Relaxed crystal structures

Nb3SbTe3 (P21/m), relaxed in r2SCAN+rVV10:
{"group": "P2_1/m", "cell": {"a": 10.776, "b": 3.611, "c": 10.596, "beta": 118.84}, "sites": [["Nb", "2e", 0.487, 0.25, 0.1037], ["Nb", "2e", 0.8987, 0.25, 0.3903], ["Nb", "2e", 0.6272, 0.25, 0.5091], ["Te", "2e", 0.3308, 0.25, 0.6685], ["Sb", "2e", 0.3492, 0.25, 0.2778], ["Te", "2e", 0.7267, 0.25, 0.0627], ["Te", "2e", 0.9397, 0.25, 0.6711]]}

NbTe2 (P21/m), no spin, relaxed in r2SCAN+rVV10:
{"group": "P2_1/m", "cell": {"a": 6.693, "b": 3.453, "c": 7.513, "beta": 108.01}, "sites": [["Nb", "2e", 0.8027, 0.25, 0.5049], ["Te", "2e", 0.9766, 0.25, 0.2143], ["Te", "2e", 0.5049, 0.25, 0.7274]]}

TlNb12Te16 (P-3), relaxed in r2SCAN+rVV10:
{"group": "P-3", "cell": {"a": 10.747, "c": 7.311}, "sites": [["Tl", "1a", 0, 0, 0], ["Nb", "6g", 0.4882, 0.1005, 0.1251], ["Nb", "6g", 0.4891, 0.1009, 0.6241], ["Te", "2d", "1/3", "2/3", 0.1248], ["Te", "2d", "1/3", "2/3", 0.6255], ["Te", "6g", 0.3368, 0.273, 0.1267], ["Te", "6g", 0.3355, 0.2717, 0.6251]]}
